Relaxed crystal structures

Sc2Si2N4Se (R-3m), relaxed in r2SCAN+rVV10:
{"group": "R-3m", "cell": {"a": 3.264, "c": 35.155}, "sites": [["Sc", "6c", 0, 0, 0.3907], ["Si", "6c", 0, 0, 0.1351], ["N", "6c", 0, 0, 0.0851], ["N", "6c", 0, 0, 0.1895], ["Se", "3a", 0, 0, 0]]}

Sc2Si2N4Se (P21), relaxed in r2SCAN+rVV10:
{"group": "P2_1", "cell": {"a": 5.03, "b": 4.575, "c": 9.999, "beta": 89.48}, "sites": [["Si", "2a", 0.4281, 0.28, 0.0817], ["Si", "2a", 0.0691, 0.7787, 0.0813], ["N", "2a", 0.3966, 0.657, 0.0596], ["N", "2a", 0.1012, 0.156, 0.0602], ["N", "2a", 0.5358, 0.2092, 0.2361], ["N", "2a", 0.9524, 0.7094, 0.2351], ["Sc", "2a", 0.5338, 0.7355, 0.2951], ["Sc", "2a", 0.9653, 0.2283, 0.2943], ["Se", "2a", 0.249, 0.4794, 0.4899]]}

Sc2Si2N4Se (Pmn21), relaxed in r2SCAN+rVV10:
{"group": "Pmn2_1", "cell": {"a": 6.231, "b": 8.387, "c": 4.546}, "sites": [["Si", "2a", 0, 0.0957, 0.472], ["Si", "2a", 0, 0.9014, 0.9752], ["N", "2a", 0, 0.1, 0.0875], ["N", "2a", 0, 0.8949, 0.5912], ["N", "4b", 0.2477, 0.1821, 0.5633], ["Sc", "4b", 0.2492, 0.2693, 0.0061], ["Se", "2a", 0, 0.4988, 0.2339]]}

Sc2Si2N4Se (Amm2), relaxed in r2SCAN+rVV10:
{"group": "Amm2", "cell": {"a": 6.227, "b": 16.92, "c": 4.627}, "sites": [["Sc", "8f", 0.2495, 0.1189, 0], ["Si", "4d", 0, 0.2007, 0.468], ["Si", "4e", 0.5, 0.2006, 0.4718], ["N", "4d", 0, 0.202, 0.0905], ["N", "4e", 0.5, 0.2013, 0.0942], ["N", "8f", 0.2494, 0.1565, 0.5576], ["Se", "2a", 0, 0, 0.1865], ["Se", "2b", 0.5, 0, 0.8536]]}

Sc2Si2N4Se (P-3), relaxed in r2SCAN+rVV10:
{"group": "P-3", "cell": {"a": 6.512, "c": 9.92}, "sites": [["Si", "6g", 0.0564, 0.4025, 0.09], ["N", "6g", 0.3145, 0.4041, 0.0648], ["N", "6g", 0.9772, 0.3238, 0.2499], ["Sc", "6g", 0.3362, 0.3258, 0.3141], ["Se", "1b", 0, 0, 0.5], ["Se", "2d", "1/3", "2/3", 0.4952]]}

Sc2Si2N4Se (P21/c), relaxed in r2SCAN+rVV10:
{"group": "P2_1/c", "cell": {"a": 10.333, "b": 3.735, "c": 6.074, "beta": 90.73}, "sites": [["Si", "4e", 0.0898, 0.0619, 0.1426], ["N", "4e", 0.0564, 0.1846, 0.8702], ["N", "4e", 0.2495, 0.9638, 0.1616], ["Sc", "4e", 0.3182, 0.0021, 0.8303], ["Se", "2d", 0.5, 0, 0.5]]}

Sc2Si2N4Se (P21/c), relaxed in r2SCAN+rVV10:
{"group": "P2_1/c", "cell": {"a": 6.257, "b": 9.372, "c": 17.339, "beta": 90.09}, "sites": [["Se", "4e", 0.3704, 0.1484, 0.0353], ["Se", "4e", 0.8723, 0.2254, 0.0363], ["Sc", "4e", 0.3735, 0.8516, 0.0868], ["Sc", "4e", 0.8776, 0.8431, 0.0875], ["Sc", "4e", 0.1219, 0.157, 0.1541], ["Sc", "4e", 0.6256, 0.1564, 0.1541], ["N", "4e", 0.1222, 0.9278, 0.1584], ["N", "4e", 0.6283, 0.9271, 0.1581], ["Si", "4e", 0.125, 0.8673, 0.2519], ["Si", "4e", 0.626, 0.8671, 0.2516], ["N", "4e", 0.3762, 0.9153, 0.299], ["N", "4e", 0.8751, 0.915, 0.2998], ["Si", "4e", 0.3764, 0.0963, 0.3265], ["Si", "4e", 0.874, 0.0958, 0.3273], ["N", "4e", 0.126, 0.1393, 0.3673], ["N", "4e", 0.6246, 0.1415, 0.3677], ["N", "4e", 0.3744, 0.1849, 0.2358], ["N", "4e", 0.8741, 0.1848, 0.2367]]}

Sc2Si2N4Se (R-3), relaxed in r2SCAN+rVV10:
{"group": "R-3", "cell": {"a": 6.505, "c": 29.797}, "sites": [["Si", "18f", 0.0562, 0.4025, 0.03], ["N", "18f", 0.3143, 0.4039, 0.0216], ["N", "18f", 0.9778, 0.3243, 0.0833], ["Sc", "18f", 0.3336, 0.3255, 0.1046], ["Se", "3b", 0, 0, 0.5], ["Se", "6c", 0, 0, 0.1656]]}

Sc2Ge2N4Se (Amm2), relaxed in r2SCAN+rVV10:
{"group": "Amm2", "cell": {"a": 6.452, "b": 17.045, "c": 4.852}, "sites": [["Sc", "8f", 0.2493, 0.1176, 0], ["Ge", "4d", 0, 0.1985, 0.4799], ["Ge", "4e", 0.5, 0.1983, 0.4854], ["N", "4d", 0, 0.197, 0.0955], ["N", "4e", 0.5, 0.1962, 0.1007], ["N", "8f", 0.2489, 0.1505, 0.5837], ["Se", "2a", 0, 0, 0.1686], ["Se", "2b", 0.5, 0, 0.8937]]}

Y2Ge2N4Se (P-3), relaxed in r2SCAN+rVV10:
{"group": "P-3", "cell": {"a": 6.889, "c": 10.535}, "sites": [["Ge", "6g", 0.0556, 0.396, 0.0911], ["N", "6g", 0.3188, 0.3975, 0.0687], ["N", "6g", 0.9872, 0.3274, 0.2545], ["Y", "6g", 0.3334, 0.3279, 0.3163], ["Se", "1b", 0, 0, 0.5], ["Se", "2d", "1/3", "2/3", 0.4978]]}

Sc2Si2N4Se (P4/n), relaxed in r2SCAN+rVV10:
{"group": "P4/n", "origin": 2, "cell": {"a": 7.149, "c": 10.583}, "sites": [["Si", "8g", 0.5468, 0.3852, 0.0823], ["N", "8g", 0.5209, 0.1516, 0.0542], ["N", "8g", 0.6246, 0.4183, 0.2302], ["Sc", "8g", 0.5872, 0.113, 0.2886], ["Se", "2b", 0.25, 0.75, 0.5], ["Se", "2c", 0.25, 0.25, 0.3786]]}

Sc2Si2N4Se (Pbca), relaxed in r2SCAN+rVV10:
{"group": "Pbca", "cell": {"a": 5.623, "b": 21.063, "c": 8.153}, "sites": [["Sc", "8c", 0.0034, 0.1726, 0.142], ["Sc", "8c", 0.0133, 0.6459, 0.9363], ["Si", "8c", 0.0888, 0.568, 0.6655], ["Si", "8c", 0.1898, 0.5563, 0.283], ["N", "8c", 0.0676, 0.0107, 0.228], ["N", "8c", 0.1683, 0.6239, 0.1613], ["N", "8c", 0.1866, 0.1023, 0.7862], ["N", "8c", 0.1907, 0.5921, 0.4754], ["Se", "8c", 0.1457, 0.2461, 0.8868]]}
